Crystal record: SrCa2Cu3O6 (C2/m)

SrCa2Cu3O6 was derived from SrCuO2 (C2/m; itself a constructed crystal) by replacing 66.7% of the Sr by Ca in an ordered pattern.

How was it computed?
The DFT code relaxed the cell in r2SCAN, with the DFT code's soft PAW datasets, plane waves to 500 eV, Gaussian smearing of 0.1 eV. A copy was also relaxed with the hybrid HSE06 and the machine-learned potential SevenNet-0.

Computing times, on virtual CPUs of a shared AMD EPYC server
Method | k-points | One run
r2SCAN | 7×7×5 | 1.9 min on 1 CPU
r2SCAN (second run) | 7×7×5 | 63 s on 1 CPU
HSE06 | 7×7×5 | 1.8 min on 6 CPUs
HSE12s+SOC | 7×7×5 | 7.3 min on 16 CPUs
SevenNet-0 | n/a | under 1 s on 1 CPU
PBEsol+DMFT (w2dynamics) | 8×8×6 | not given
One run is the wall time to compute the 12-atom cell from scratch, at fixed geometry with those k-points, plus any analysis of its bands, orbitals and charges, which differs between methods. DMFT's k-points and times are for primitive cells, which can have fewer atoms, and one run covers its bands and all the iterations of its loop.

HSE06 tends to make a metal's bands too wide and its moments too large, so a GGA is often nearer to measurement. The density of states is a broadened average over interpolated bands, and can be 20% or more from the value at the Fermi level itself.

Where are the atoms?
{"space_group": "C2/m (No. 12)", "abc_angstrom": [8.544, 5.459, 6.338], "angles": [90, 99.13, 90], "sites": [["O", "8j", 0.0887, 0.2463, 0.343], ["O", "4e", 0.25, 0.25, 0], ["Cu", "4i", 0.1694, 0, 0.1704], ["Cu", "2d", 0, 0.5, 0.5], ["Ca", "4i", 0.1656, 0, 0.663], ["Sr", "2b", 0, 0.5, 0]]}

What is known of its stability?
At 0 K, PBEsol in a DFT program finds no imaginary vibration at the zone centre. Its r2SCAN energy of mixing from SrCuO2 and CaCuO2 in the P4/mmm structure is +10 meV/atom.

What does the calculation predict?
Property | r2SCAN | HSE06 | SevenNet-0
Formation energy (eV/atom) | −1.961 | −1.702 | −1.778
Volume per atom (Å³) | 12.16 | 12.24 | 12.57
Bulk modulus (GPa) | 131 | n/a | 114
Density of states within 0.4 eV of E_F (states/eV per atom) | 0.18 | 0.15 | n/a
Shear modulus (GPa) | 73 | n/a | 59

It has no band gap in r2SCAN, and the states at the Fermi level are mainly Cu d and O p. It has none in HSE06 or HSE12s+SOC either. Dynamical mean-field theory (PBEsol+DMFT in w2dynamics; U = 9.4 eV and J = 0.98 eV on Cu d; a static U of 8 eV on O p) describes the paramagnet at 600 K. Such results depend on U and J, and some true Mott insulators stay metals. The paramagnet is a Fermi liquid. It has a mass enhancement of 1.5 and no large unscreened d moment. These are doubtful, since the loop parted the Cu sites' d counts by 0.5 electrons, which may be an artefact of its fixed density.